Relaxed point defects in NaSiSe2 (C2/m)

Each is one defect in a periodic cell, named by the atoms that it adds and removes. Nearby atoms may have rearranged, and its site needn't be the most stable one. Unless it was free, the lattice is the bulk crystal's, which may come from another functional.

One Si vacancy (Na12Se24Si11, charge -2), loosely relaxed in r2SCAN:
47
Lattice="4.4754 4.177 8.7897 -12.2506 0 0.0549 -1.6499 -8.354 8.8171" pbc="T T T"
Se -9.323 -0.08 0.233
Si -0.909 0.131 1.039
Na -9.973 -1.875 2.529
Se -0.664 -1.659 2.53
Se -3.152 0.123 4.229
Si -0.901 -0.281 4.666
Se -10.864 0.16 4.668
Si -7.865 -4.186 5.16
Na -4.089 -1.934 6.337
Se -1.08 -1.901 6.427
Na -4.052 1.998 6.523
Se -7.387 -5.935 6.632
Se -7.375 -2.377 6.558
Se -1.11 1.715 6.577
Na -4.256 -6.298 6.739
Na -10.423 -2.044 6.69
Se -7.299 2.367 6.705
Na -10.451 -6.347 6.784
Na 1.794 2.094 6.775
Si -0.766 -0.079 7.881
Si -6.918 -4.129 8.048
Se -4.606 -0.1 8.649
Se -4.862 -4.127 8.8
Se 1.556 4.163 8.814
Se -10.693 -4.215 8.857
Se 1.223 -0.134 8.893
Si -2.536 -0.111 9.419
Si -8.64 -4.168 9.636
Se -2.12 -6.184 10.633
Se -2.145 1.69 10.888
Na 0.96 2.122 10.913
Na -4.977 -6.19 10.979
Na 0.945 -2.156 11.022
Na -5.157 -2.05 10.98
Se -2.132 -1.851 10.97
Se -8.147 -5.927 11.089
Se -8.206 -2.382 11.085
Na -11.586 -6.343 11.222
Si -1.678 -0.042 12.363
Si -7.706 -4.151 12.542
Se -5.47 -0.003 13.223
Se 0.369 -0.025 13.188
Se 0.786 -4.169 13.259
Se -5.63 -4.104 13.282
Si -9.415 -4.19 14.132
Se -8.998 -2.461 15.624
Si -8.605 -4.255 17.121

One Si vacancy (Na12Se24Si11, charge -4), relaxed in r2SCAN:
47
Lattice="4.4754 4.177 8.7897 -12.2506 0 0.0549 -1.6499 -8.354 8.8171" pbc="T T T"
Se -9.255 0.048 0.167
Si -0.837 0.025 1.037
Se -0.539 -1.878 2.22
Na -9.833 -1.765 2.652
Se -3.653 0.001 4.212
Si -1.289 -0.012 4.507
Se -9.263 -0.026 4.779
Si -7.892 -4.137 5.195
Na -4.159 -1.928 6.389
Na -10.51 -1.875 6.511
Na -4.142 1.946 6.476
Se -7.38 -5.93 6.625
Se -7.404 -2.362 6.619
Se -1.211 -1.931 6.597
Se -1.177 1.826 6.615
Na 1.86 1.855 6.595
Na -10.443 -6.303 6.742
Na -4.263 -6.269 6.697
Se -7.322 2.438 6.78
Si -0.874 -0.062 7.84
Si -6.898 -4.129 8.055
Se -4.688 -0.03 8.72
Se -10.679 -4.137 8.782
Se -4.844 -4.151 8.852
Se 1.118 -0.059 8.877
Si -2.587 -0.023 9.426
Si -8.648 -4.171 9.606
Na -5.078 -6.335 10.949
Na 0.896 -2.14 10.939
Se -2.156 1.747 10.913
Na 1.008 2.156 10.855
Na -5.185 -2.035 10.981
Se -2.171 -1.786 10.967
Se -2.197 -6.462 11.101
Se -8.22 -5.938 11.061
Se -8.227 -2.394 11.088
Na -11.503 -6.59 11.539
Si -1.718 0.012 12.379
Si -7.757 -4.186 12.526
Se 0.754 -4.132 13.245
Se -5.489 -0.059 13.236
Se 0.332 -0.037 13.198
Se -5.676 -4.146 13.26
Si -9.451 -4.19 14.141
Se -8.993 -2.388 15.54
Si -8.544 -4.148 17.095
Se 0.003 -4.167 17.543

One Si vacancy (Na12Se24Si11, charge -1, atomic moments summing to 0.6 μB), relaxed in r2SCAN:
47
Lattice="4.4754 4.177 8.7897 -12.2506 0 0.0549 -1.6499 -8.354 8.8171" pbc="T T T"
Si -0.782 0.227 0.872
Na -3.223 -2.103 2.234
Se -0.29 -1.604 2.203
Se -3.265 0.037 4.338
Se -9.906 -4.107 4.376
Se 0.794 -0.013 4.42
Se -4.028 -4.21 4.492
Si -7.858 -4.127 5.198
Si -1.275 -0.012 5.309
Se -7.406 -5.909 6.629
Se -7.418 -2.317 6.601
Na -10.538 -2.099 6.607
Na -4.244 -2.055 6.57
Na -4.192 2.068 6.603
Se -7.302 2.335 6.66
Na -4.23 -6.327 6.792
Se -1.251 -1.842 6.79
Se -1.153 1.756 6.847
Na 1.859 2.092 6.766
Si -6.941 -4.106 8.046
Si -0.726 -0.075 8.209
Se -10.728 -4.177 8.785
Se -4.884 -4.116 8.802
Se -4.545 -0.048 8.789
Se 1.606 4.116 8.843
Se 1.349 -0.12 8.95
Si -8.678 -4.171 9.585
Si -2.516 -0.046 9.666
Se -2.072 -6.072 10.442
Na -5.24 1.993 10.79
Na -11.517 -6.206 10.888
Na -4.905 -6.223 10.978
Se -8.172 -5.992 10.952
Na -5.168 -2.112 11.036
Se -2.061 1.777 11.049
Se -8.239 -2.426 11.077
Na 0.942 -2.205 11.083
Se -2.117 -1.822 11.128
Si -7.719 -4.256 12.441
Si -1.609 0.004 12.496
Se 0.738 -4.349 13.205
Se -5.65 -4.2 13.212
Si -9.433 -4.289 14.006
Se -8.984 -2.457 15.359
Na -5.979 -2.114 15.41
Si -8.549 -4.175 16.919
Se -6.428 -4.176 17.62

One Si vacancy (Na12Se24Si11, charge -3, atomic moments summing to 0.5 μB), relaxed in r2SCAN:
47
Lattice="4.4754 4.177 8.7897 -12.2506 0 0.0549 -1.6499 -8.354 8.8171" pbc="T T T"
Se -9.285 0.056 0.264
Si -0.878 0.023 1.131
Se -0.636 -1.758 2.55
Na -9.779 -1.749 2.715
Se -3.691 -0.004 4.178
Si -1.397 -0.012 4.415
Se -9.191 -0.004 4.795
Si -7.872 -4.159 5.163
Se -1.141 -1.828 6.323
Na -4.168 -1.977 6.362
Se -1.127 1.756 6.358
Na -4.167 1.952 6.444
Na -10.403 -1.883 6.522
Se -7.374 -5.943 6.61
Se -7.372 -2.387 6.594
Na 1.905 1.866 6.561
Na -4.294 -6.276 6.696
Na -10.447 -6.298 6.755
Se -7.337 2.45 6.859
Si -0.845 -0.049 7.729
Si -6.894 -4.149 8.046
Se -4.659 -0.049 8.623
Se -4.48 -8.352 8.827
Se -4.833 -4.159 8.842
Se -10.675 -4.126 8.784
Se 1.12 -0.048 8.802
Si -2.565 -0.035 9.335
Si -8.642 -4.165 9.614
Se -2.164 1.726 10.84
Na 0.927 -2.124 10.936
Se -2.149 -1.788 10.877
Na 0.929 2.1 10.854
Na -5.155 -6.278 10.953
Na -5.169 -2.036 10.966
Se -8.244 -5.922 11.094
Se -8.222 -2.394 11.103
Se -2.277 -6.579 11.402
Na -11.409 -6.56 11.577
Si -1.714 -0.005 12.319
Si -7.774 -4.173 12.564
Se 0.339 -0.041 13.136
Se -5.474 -0.065 13.213
Se -5.689 -4.146 13.29
Se 0.75 -4.114 13.293
Si -9.461 -4.179 14.202
Se -9.017 -2.396 15.644
Si -8.561 -4.148 17.183

One Se vacancy (Na12Se23Si12, charge +2), relaxed in r2SCAN:
47
Lattice="4.4754 4.177 8.7897 -12.2506 0 0.0549 -1.6499 -8.354 8.8171" pbc="T T T"
Si -0.94 0.056 0.621
Se -0.495 -1.763 2.1
Si -0.999 0.02 3.378
Se -3.299 -0.006 4.139
Se -3.987 -4.163 4.424
Se -9.89 -3.97 4.389
Si -7.829 -4.063 5.203
Si -1.484 -0.03 5.54
Na -10.452 -6.181 6.568
Se -7.419 -5.88 6.603
Se -7.335 -2.303 6.655
Na -4.246 -2.272 6.695
Se -7.311 2.346 6.686
Na -10.326 -2.231 6.801
Se -1.129 -1.883 6.758
Se -1.128 1.767 6.839
Na 1.903 2.185 6.808
Na -4.223 2.287 6.776
Si -6.925 -4.127 8.066
Si -0.632 -0.095 8.239
Se -4.438 -0.045 8.659
Se -4.697 -8.3 8.808
Se -10.738 -4.181 8.849
Se -4.854 -4.146 8.83
Se 1.477 -0.095 8.833
Se -11.026 -8.292 8.953
Si -8.662 -4.166 9.621
Si -2.465 -0.06 9.651
Na -5.136 1.916 10.756
Na -11.262 -6.134 10.92
Na -5.18 -6.061 10.919
Na 0.996 1.9 10.879
Se -2.16 -6.517 10.962
Se -8.189 -5.992 11.004
Se -2.042 1.792 10.991
Se -8.226 -2.419 11.108
Na 0.988 -2.184 11.115
Na -5.17 -2.072 11.063
Se -2.109 -1.806 11.13
Si -7.738 -4.238 12.479
Si -1.595 0.036 12.482
Se 0.675 -4.394 13.236
Se -5.676 -4.205 13.276
Si -9.485 -4.278 14.01
Se -9.039 -2.417 15.366
Na 0.109 -2.092 15.358
Si -8.557 -4.143 16.835

One interstitial Si atom (Na12Se24Si13, charge +2), relaxed in r2SCAN:
49
Lattice="4.4754 4.177 8.7897 -12.2506 0 0.0549 -1.6499 -8.354 8.8171" pbc="T T T"
Si -0.938 -0.051 0.799
Se -0.304 -1.831 2.183
Si 0.148 -0.061 3.605
Se -9.901 0.169 4.173
Se -9.861 -4.143 4.432
Se -3.569 -0.16 4.429
Se -3.982 -4.234 4.566
Si -1.526 -0.107 5.245
Si -7.809 -4.206 5.251
Na -4.199 1.929 6.521
Se -7.401 -6.054 6.625
Se -1.085 1.7 6.635
Na -4.377 -6.323 6.701
Na -4.235 -2.172 6.71
Na -10.293 -2.114 6.695
Se -1.05 -1.877 6.673
Na 1.923 2.038 6.7
Se -7.33 -2.491 6.769
Se -7.261 2.436 6.776
Si -6.952 -4.339 8.137
Si -0.623 -0.066 8.1
Se -10.769 -4.194 8.704
Se -4.461 -0.02 8.779
Se 1.492 4.073 8.817
Se 1.443 -0.064 8.868
Se -4.926 -4.346 9.011
Se -11.005 -8.188 9.122
Si -8.764 -4.284 9.62
Si -2.413 -0.021 9.599
Na -1.042 -4.286 9.955
Se -8.24 -2.51 11.032
Na -5.163 -2.094 11.027
Na -5.014 1.962 10.964
Se -2.216 -6.628 11.106
Na -5.289 -6.468 11.089
Se -8.582 -6.095 11.145
Se -2.062 -1.8 11.089
Se -1.955 1.744 11.056
Na 1.098 1.969 11.066
Si -11.256 -6.438 11.162
Na 1.152 -1.933 11.209
Si -7.84 -4.246 12.524
Si -1.552 -0.009 12.54
Se -5.751 -4.339 13.188
Se 0.704 -4.274 13.238
Si -9.502 -4.195 14.126
Na -5.966 -2.109 15.306
Se -9.028 -2.358 15.503
Si -8.578 -4.091 16.993

One interstitial Si atom (Na12Se24Si13, charge +4), loosely relaxed in r2SCAN:
49
Lattice="4.4754 4.177 8.7897 -12.2506 0 0.0549 -1.6499 -8.354 8.8171" pbc="T T T"
Si -0.841 -0.04 0.743
Na -9.485 -1.929 2.137
Se -0.328 -1.793 2.199
Na -3.359 -1.857 2.53
Si 0.065 0.019 3.612
Se -10.105 0.022 4.448
Se -3.722 0.222 4.574
Se -4.069 -3.91 4.77
Si -8.002 -4.181 5.173
Si -1.635 0.038 5.23
Na -10.971 -2.319 5.714
Na 1.957 2.141 6.448
Se -7.459 -6.019 6.48
Se -1.321 -1.869 6.645
Se -7.246 2.477 6.557
Na -4.344 -1.845 6.768
Se -0.985 1.689 6.781
Na -4.064 2.216 6.822
Se -7.834 -2.414 6.996
Si -6.935 -4.431 8.06
Si -0.745 -0.185 8.069
Se -10.689 -4.202 8.737
Si -9.573 -2.2 8.702
Se 1.573 -0.216 8.727
Se -10.909 -8.094 8.799
Se -4.887 -4.242 8.75
Se 1.568 3.993 8.765
Se -4.379 0.096 8.891
Si -8.574 -4.571 9.695
Si -2.361 0.029 9.773
Se -8.31 -2.421 10.653
Na -5.047 -2.094 10.779
Na -5.09 -6.409 10.925
Se -2.103 -6.58 10.993
Se -1.89 1.915 11.033
Na -11.406 -6.332 11.205
Se -8.328 -6.242 11.197
Se -1.99 -1.635 11.337
Na 1.003 -1.746 11.598
Si -1.587 0.273 12.64
Si -7.754 -4.519 12.668
Se -5.662 -4.192 12.995
Se -5.462 -0.144 12.964
Se 0.668 -4.129 13.141
Si -9.572 -4.081 14.048
Na -6.047 -2.185 15.142
Se -9.075 -2.303 15.41
Na 0.119 -2.165 15.453
Si -8.515 -4.078 16.853

One interstitial Si atom (Na12Se24Si13, charge -2), relaxed in r2SCAN:
49
Lattice="4.4754 4.177 8.7897 -12.2506 0 0.0549 -1.6499 -8.354 8.8171" pbc="T T T"
Si -0.748 0.009 0.873
Na -3.462 -2.064 2.303
Na -9.422 -1.734 2.318
Se -0.263 -1.721 2.36
Si 0.119 0.072 3.854
Se -9.85 -4.009 4.41
Se -3.559 -0.052 4.534
Se -3.949 -4.04 4.57
Se -10.007 0.171 4.557
Si -7.698 -4.354 4.936
Si -1.543 0.145 5.509
Na -4.073 2.323 6.361
Se -7.197 -2.637 6.482
Na -10.277 -1.98 6.7
Se -1.238 2.02 6.651
Na 1.668 2.06 6.725
Se -7.209 2.469 6.672
Na -4.186 -2.037 6.83
Se -1.103 -1.827 6.788
Si -6.915 -4.464 7.889
Se -4.818 0.675 8.48
Se -10.693 -4.197 8.723
Se -4.926 -4.558 8.759
Se -10.868 -8.093 8.915
Si -0.675 -0.835 8.898
Se 1.68 4.11 8.857
Se 1.405 0.023 8.953
Si -2.781 0.161 9.332
Si -8.641 -4.344 9.457
Se -3.387 -1.931 10.139
Na -5.863 -0.909 10.661
Se -8.129 -2.522 10.845
Si -1.199 -2.199 10.823
Se -2.095 1.675 11.024
Na -11.339 -6.057 11.052
Se -8.23 -6.012 11.062
Se -2.055 -6.559 11.151
Na -5.09 -6.334 11.156
Na 1.51 -1.75 11.379
Si -1.376 -0.26 12.215
Si -7.68 -4.182 12.425
Se -5.614 -4.069 13.128
Se 0.818 -4.082 13.168
Si -9.39 -4.137 14.038
Se -2.955 -2.008 15.195
Na 0.177 -2.157 15.328
Na -5.953 -2.003 15.306
Se -8.976 -2.346 15.482
Si -8.446 -4.099 16.945

One interstitial Si atom (Na12Se24Si13, charge -4), loosely relaxed in r2SCAN:
49
Lattice="4.4754 4.177 8.7897 -12.2506 0 0.0549 -1.6499 -8.354 8.8171" pbc="T T T"
Se -2.967 0.037 0.113
Se -9.362 -0.058 0.156
Si -0.885 -0.015 0.875
Se -0.45 -1.771 2.354
Si 0.086 0.031 3.738
Se -10.056 -0.022 4.433
Se -3.629 -0.063 4.506
Si -7.779 -4.534 5.15
Si -1.578 0.056 5.357
Se -7.253 -2.397 5.968
Na -10.235 -2.147 6.562
Na -4.178 -2.097 6.561
Na 1.822 2.078 6.614
Se -1.045 -1.715 6.728
Se -1.131 1.886 6.667
Na -4.397 1.917 6.787
Se -7.517 2.089 7.083
Si -6.947 -2.778 8.224
Si -0.452 0.095 8.282
Se -4.991 -3.873 8.704
Se 1.876 -0.074 8.658
Se -10.726 -4.077 8.796
Si -7.543 -0.632 9.02
Se -5.036 -0.06 9.018
Si -2.59 0.023 9.301
Si -8.589 -3.874 9.46
Se -1.994 -1.89 10.71
Se -8.143 -5.79 10.794
Na 1.107 -2.096 10.941
Na -11.151 -6.209 11.001
Na -5.2 -6.174 11.007
Se -8.122 -2.103 11.038
Na 0.984 1.92 10.973
Se -2.059 -6.555 11.095
Se -2.115 1.674 11.059
Na -5.147 1.955 11.113
Na -5.041 -2.219 11.164
Si -1.66 -0.237 12.292
Si -7.797 -4.237 12.535
Se 0.44 -0.169 13.094
Se 0.666 -4.332 13.208
Se -5.43 -0.172 13.216
Se -5.693 -4.425 13.344
Si -9.476 -4.602 14.02
Se -9.006 -2.696 15.388
Na -5.884 -2.234 15.419
Na -0.069 -2.082 15.375
Se -2.979 -2.023 15.357
Si -8.613 -4.331 16.975

One interstitial Si atom (Na12Se24Si13, charge +3, atomic moments summing to 0.6 μB), relaxed in r2SCAN:
49
Lattice="4.4754 4.177 8.7897 -12.2506 0 0.0549 -1.6499 -8.354 8.8171" pbc="T T T"
Se -2.874 -0.015 0.143
Si -0.811 0.038 0.87
Se -12.467 -1.748 2.287
Si 0.307 0.012 3.636
Se -9.736 0.182 4.152
Se -3.433 -0.063 4.37
Se -9.939 -4.137 4.474
Se -4.044 -4.327 4.601
Si -7.87 -4.239 5.241
Si -1.415 -0.013 5.242
Na -4.39 -2 6.474
Na -4.099 1.932 6.516
Se -1.012 -1.852 6.633
Se -7.485 -6.062 6.672
Se -7.405 -2.495 6.744
Se -0.997 1.724 6.713
Na -10.341 -2.243 6.845
Na 2.019 1.966 6.856
Se -7.181 2.419 6.856
Si -7.04 -4.314 8.128
Si -0.598 -0.089 8.142
Na -2.01 -3.97 8.711
Se -4.447 -0.021 8.752
Se 1.464 -0.156 8.932
Se -5.015 -4.298 9.03
Se -10.961 -4.407 9.139
Se -10.96 -8.086 9.168
Si -2.413 -0.067 9.609
Si -8.786 -4.307 9.721
Na -4.961 1.956 10.972
Se -1.805 -6.478 11.087
Na -5.117 -6.355 11.123
Se -8.293 -2.524 11.111
Na -5.224 -2.047 11.053
Se -2.109 -1.875 11.073
Se -1.93 1.691 11.066
Na 1.165 1.911 11.127
Si -11.191 -6.369 11.163
Se -8.484 -6.143 11.161
Na 0.972 -2.093 11.186
Si -7.785 -4.282 12.541
Si -1.601 -0.084 12.532
Se 0.757 -4.489 13.124
Se -5.706 -4.297 13.229
Si -9.463 -4.312 14.118
Na -6.016 -2.103 15.342
Se -9.087 -2.403 15.439
Na -0.016 -2.208 15.509
Si -8.525 -4.056 17

One interstitial Si atom (Na12Se24Si13, charge +1, atomic moments summing to 0.4 μB), relaxed in r2SCAN:
49
Lattice="4.4754 4.177 8.7897 -12.2506 0 0.0549 -1.6499 -8.354 8.8171" pbc="T T T"
Se -9.43 -0.038 0.302
Si -1.065 -0.066 0.771
Se -0.495 -1.864 2.157
Si -0.087 -0.094 3.596
Se -10.142 0.087 4.144
Se -9.817 -4.205 4.496
Se -3.929 -4.234 4.51
Se -3.798 -0.156 4.497
Si -1.726 -0.118 5.246
Si -7.748 -4.248 5.274
Na 1.848 2.09 6.504
Se -1.197 1.701 6.601
Na -4.293 1.961 6.588
Na -10.371 -6.256 6.707
Se -7.324 -6.026 6.729
Se -7.245 -2.465 6.697
Na -4.223 -2.199 6.723
Na -10.269 -2.079 6.654
Se -1.124 -1.874 6.665
Se -7.342 2.45 6.674
Si -0.677 -0.049 8.067
Si -6.831 -4.244 8.156
Se 1.396 4.058 8.705
Se -10.576 -4.101 8.771
Se -4.502 -0.068 8.831
Se 1.404 -0.013 8.79
Se -4.769 -4.291 8.953
Si -2.436 -0.06 9.605
Si -8.57 -4.165 9.71
Na -0.857 -4.586 9.914
Si -11.23 -6.774 10.997
Se -1.969 -1.858 11.047
Na -5.136 1.876 11.047
Na 0.978 2.009 11.026
Se -2.476 -6.67 11.113
Na -5.366 -6.419 11.101
Se -8.074 -2.344 11.085
Na -5.038 -2.145 11.099
Na 1.218 -1.961 11.11
Se -2.02 1.696 11.082
Se -8.244 -5.901 11.211
Si -1.514 -0.074 12.525
Si -7.652 -4.097 12.573
Se 0.776 -4.128 13.207
Se -5.606 -4.18 13.385
Si -9.436 -4.094 14.072
Na 0.171 -2.156 15.437
Se -8.977 -2.322 15.601
Si -8.669 -4.151 16.984

One interstitial Si atom (Na12Se24Si13, charge -1, atomic moments summing to 0.4 μB), loosely relaxed in r2SCAN:
49
Lattice="4.4754 4.177 8.7897 -12.2506 0 0.0549 -1.6499 -8.354 8.8171" pbc="T T T"
Si -0.82 0.097 0.837
Na -9.557 -1.953 2.281
Na -3.506 -1.894 2.293
Se -0.374 -1.665 2.305
Si 0.093 0.102 3.784
Se -10.053 0.13 4.517
Se -3.616 0.105 4.552
Se -3.899 -3.782 4.729
Si -7.648 -4.432 4.877
Si -1.576 0.051 5.427
Se -7.307 -2.632 6.375
Na -4.26 -6.15 6.632
Na -10.288 -2.078 6.608
Na -4.148 2.25 6.593
Se -1.091 -1.834 6.741
Na 1.809 2.132 6.732
Se -7.355 2.474 6.654
Na -4.315 -1.947 6.881
Se -1.148 1.677 6.971
Si -7.008 -4.38 7.862
Si -0.659 -0.318 8.49
Se -10.802 -4.282 8.619
Se -4.815 0.314 8.68
Se -5.038 -4.246 8.822
Se -10.937 -8.238 8.884
Se -4.524 -8.247 8.85
Se 1.502 0.173 8.969
Si -8.767 -4.358 9.395
Si -2.794 -0.097 9.548
Se -2.964 -2.223 10.465
Si -0.709 -1.785 10.555
Se -8.245 -2.559 10.809
Na -5.601 -1.804 10.771
Na -11.337 -6.087 11.032
Se -8.301 -6.041 10.978
Se -2.133 1.633 11.017
Se -2.061 -6.491 11.126
Na -5.128 -6.236 11.069
Na 1.784 -1.347 11.758
Si -1.215 -0.168 12.279
Si -7.785 -4.234 12.371
Se -5.311 -0.045 13.042
Se -5.722 -4.159 13.126
Se 0.73 -3.977 13.149
Si -9.472 -4.125 13.998
Na -5.911 -2.061 15.248
Se -2.86 -2.012 15.222
Se -8.965 -2.339 15.417
Si -8.519 -4.097 16.905

One interstitial Si atom (Na12Se24Si13, charge -3, atomic moments summing to 0.4 μB), loosely relaxed in r2SCAN:
49
Lattice="4.4754 4.177 8.7897 -12.2506 0 0.0549 -1.6499 -8.354 8.8171" pbc="T T T"
Se -9.34 -0.045 0.093
Si -0.872 -0.01 0.826
Se -0.412 -1.768 2.276
Si 0.094 0.025 3.679
Se -10.059 -0.013 4.406
Se -3.622 -0.055 4.478
Si -7.776 -4.527 5.195
Si -1.565 0.047 5.301
Se -7.276 -2.422 6.117
Na -4.586 -6.21 6.64
Na -10.249 -2.141 6.586
Na -4.207 -2.097 6.601
Se -1.09 1.88 6.611
Na 1.858 2.054 6.59
Se -1.062 -1.717 6.696
Na -4.282 1.904 6.795
Se -7.439 2.249 6.799
Si -0.479 0.1 8.203
Si -6.933 -2.868 8.352
Se 1.75 -0.036 8.688
Se -10.735 -4.128 8.835
Se -4.97 -3.948 8.788
Se -4.588 -8.336 8.864
Se -5.11 -0.054 8.968
Si -7.476 -0.699 9.08
Si -2.555 0.11 9.31
Si -8.614 -3.985 9.52
Se -2.025 -1.817 10.718
Se -8.159 -5.942 10.844
Na 1.039 -2.081 10.936
Se -2.048 -6.551 11.036
Na -11.18 -6.263 10.99
Na -5.165 -6.201 10.971
Na 0.992 1.945 11.003
Se -2.078 1.734 11.078
Na -5.112 1.958 11.094
Na -5.041 -2.157 11.163
Se -8.207 -2.401 11.302
Si -1.672 -0.185 12.323
Si -7.777 -4.392 12.518
Se 0.424 -0.154 13.131
Se 0.693 -4.31 13.192
Se -5.419 -0.13 13.235
Se -5.72 -4.405 13.34
Si -9.498 -4.407 14.037
Se -3.001 -2.095 15.315
Se -9.031 -2.553 15.406
Na -5.894 -2.177 15.411
Si -8.58 -4.26 16.921

One interstitial Se atom (Na12Se25Si12, charge +2), relaxed in r2SCAN:
49
Lattice="4.4754 4.177 8.7897 -12.2506 0 0.0549 -1.6499 -8.354 8.8171" pbc="T T T"
Si -0.921 0.007 0.804
Se -0.41 -1.771 2.249
Na -3.449 -1.978 2.521
Si -0.02 0.053 3.65
Se -10.216 0.013 4.528
Se -3.855 0.035 4.52
Se -3.959 -4.201 4.564
Si -7.772 -4.381 5.173
Si -1.769 0.067 5.197
Na -11.041 -2.476 5.611
Se -7.32 -2.519 6.515
Na 1.809 2.196 6.526
Se -1.257 1.87 6.623
Se -7.391 -6.056 6.748
Na -4.299 -2.072 6.692
Se -1.303 -1.722 6.687
Se -7.369 2.407 6.728
Na -4.343 2.104 6.751
Si -6.782 -4.218 8.036
Se -9.745 -1.564 8.006
Si -0.925 0.093 8.035
Se -4.721 -4.262 8.785
Se -10.488 -3.722 8.774
Se 1.48 4.076 8.848
Se -10.989 -8.185 8.925
Se -4.602 -0.009 8.896
Se 1.179 0.159 8.995
Si -8.393 -4.058 9.704
Si -2.548 0.016 9.678
Se -1.89 -1.828 10.947
Se -2.143 -6.533 11.042
Na -5.188 -6.353 11.02
Se -8.258 -5.929 11.015
Na -4.92 -2.319 10.972
Na -5.094 2.107 10.99
Se -2.02 1.74 11.143
Se -8.003 -2.357 11.178
Na -11.293 -6.389 11.266
Na 1.171 -1.991 11.33
Si -1.509 -0.105 12.482
Si -7.673 -4.233 12.564
Se -5.293 -0.297 13.031
Se 0.757 -4.203 13.171
Se -5.602 -4.343 13.28
Si -9.449 -4.198 14.069
Na -5.948 -2.246 15.303
Na 0.164 -2.197 15.445
Se -9.037 -2.372 15.462
Si -8.585 -4.119 16.94

One interstitial Se atom (Na12Se25Si12, charge -2), relaxed in r2SCAN:
49
Lattice="4.4754 4.177 8.7897 -12.2506 0 0.0549 -1.6499 -8.354 8.8171" pbc="T T T"
Se -9.391 -0.025 0.099
Si -0.93 0.017 0.786
Na -3.583 -2.094 2.236
Se -0.486 -1.79 2.204
Si 0 -0.011 3.637
Se -3.822 -0.131 4.384
Se -10.187 -0.039 4.455
Si -7.784 -4.476 5.168
Si -1.766 -0.026 5.157
Se -7.183 -2.54 6.233
Se -1.408 1.844 6.509
Na -4.264 -2.174 6.608
Se -1.253 -1.735 6.646
Na -4.463 1.957 6.643
Na 1.722 2.072 6.617
Na -10.231 -1.826 6.764
Se -7.495 2.238 6.82
Se -7.43 -5.968 6.907
Si -0.948 0.133 8.033
Si -6.894 -3.986 8.1
Se -4.642 -8.312 8.824
Se -4.789 -4.128 8.817
Se -10.546 -3.835 8.841
Se -8.119 -0.772 8.768
Se 1.079 0.196 8.835
Se -4.723 -0.045 8.855
Si -8.552 -2.876 9.334
Si -2.649 -0.013 9.574
Se -2.042 -1.928 10.778
Na -10.963 -6.113 10.897
Se -2.094 -6.564 11.038
Se -8.067 -6.256 11.008
Na -5.202 -6.289 11.05
Na -5.283 -2.176 11.018
Na 1.058 -2.049 10.977
Na -5.22 1.974 11.1
Se -2.176 1.621 11.177
Se -8.19 -2.502 11.578
Si -1.614 -0.305 12.394
Si -7.762 -4.611 12.455
Se 0.673 -4.356 13.204
Se -5.391 -0.217 13.219
Se 0.461 -0.207 13.166
Se -5.715 -4.413 13.367
Si -9.488 -4.455 14.007
Se -9.021 -2.563 15.353
Na 0.127 -2.147 15.412
Na -5.962 -2.131 15.464
Si -8.623 -4.238 16.904

One interstitial Se atom (Na12Se25Si12, charge +1, atomic moments summing to 0.6 μB), relaxed in r2SCAN:
49
Lattice="4.4754 4.177 8.7897 -12.2506 0 0.0549 -1.6499 -8.354 8.8171" pbc="T T T"
Se -9.313 0.017 0.128
Si -0.9 0.019 0.765
Se -0.485 -1.737 2.254
Na -3.532 -1.934 2.465
Si -0.032 0.098 3.622
Se -3.968 -4.12 4.499
Se -10.22 0.049 4.473
Se -3.87 0.071 4.473
Si -7.774 -4.346 5.178
Si -1.785 0.165 5.163
Na -10.694 -2.354 5.923
Na 1.809 2.229 6.434
Se -1.34 2.033 6.52
Se -7.297 -6.118 6.617
Se -7.413 -2.567 6.63
Na -4.327 -2.062 6.684
Se -1.23 -1.55 6.666
Na -4.361 2.09 6.713
Se -7.36 2.344 6.729
Si -6.838 -4.33 8.044
Si -0.919 0.312 7.99
Se -10.295 -1.754 8.604
Se -4.762 -4.265 8.79
Se 1.512 4.158 8.769
Se -10.585 -4.371 8.896
Se -4.618 0.019 8.863
Se 1.169 0.559 8.86
Si -2.557 0.135 9.628
Si -8.479 -4.373 9.703
Se -1.882 -1.707 10.887
Se -2.094 -6.504 10.966
Na -5.098 -6.302 11.015
Na -4.974 -2.262 10.953
Na -5.191 2.059 11.041
Se -8.099 -6.148 11.14
Se -8.04 -2.581 11.096
Se -2.113 1.844 11.148
Na -11.222 -6.347 11.169
Na 1.209 -2.011 11.345
Si -1.54 -0.009 12.454
Si -7.59 -4.34 12.556
Se -5.324 -0.26 13.079
Se 0.829 -4.196 13.169
Se -5.523 -4.319 13.302
Si -9.37 -4.254 14.058
Se -8.938 -2.427 15.446
Na -5.868 -2.263 15.377
Na 0.253 -2.121 15.388
Si -8.544 -4.183 16.93

One interstitial Se atom (Na12Se25Si12, charge -1, atomic moments summing to 0.6 μB), relaxed in r2SCAN:
49
Lattice="4.4754 4.177 8.7897 -12.2506 0 0.0549 -1.6499 -8.354 8.8171" pbc="T T T"
Se -9.37 -0.021 0.078
Si -0.912 -0.005 0.78
Se -0.47 -1.794 2.224
Na -3.588 -2.065 2.303
Si 0.033 -0.002 3.641
Se -3.782 -0.071 4.423
Se -10.16 -0.028 4.477
Si -7.844 -4.403 5.189
Si -1.717 -0.007 5.182
Se -7.027 -2.518 6.286
Na -4.148 -2.166 6.636
Se -1.334 1.818 6.587
Na -4.391 2.034 6.593
Na 1.77 2.029 6.647
Na -10.474 -6.311 6.707
Na -10.435 -1.959 6.665
Se -1.217 -1.746 6.659
Se -7.44 2.284 6.733
Se -7.434 -5.986 6.842
Si -6.839 -4.093 8.1
Si -0.91 0.086 8.087
Se -8.199 -1 8.333
Se -4.628 -8.346 8.834
Se -10.628 -3.953 8.81
Se -4.717 -0.026 8.838
Se -4.778 -4.171 8.872
Se 1.076 0.17 8.976
Si -8.622 -3.073 9.242
Si -2.657 -0.019 9.594
Se -2.113 -1.903 10.876
Se -2.057 -6.577 11.021
Na -10.991 -6.209 10.972
Se -8.077 -6.199 11.034
Na -5.183 -6.279 11.082
Na 0.942 -2.175 11.062
Na -5.264 -2.146 11.083
Na -5.202 2.025 11.076
Se -2.176 1.658 11.154
Se -8.234 -2.403 11.399
Si -7.777 -4.499 12.41
Si -1.647 -0.227 12.429
Se 0.671 -4.324 13.202
Se 0.417 -0.185 13.218
Se -5.733 -4.264 13.31
Se -5.448 -0.093 13.278
Si -9.485 -4.364 13.987
Se -9.046 -2.514 15.385
Na 0.143 -2.194 15.421
Si -8.605 -4.231 16.89
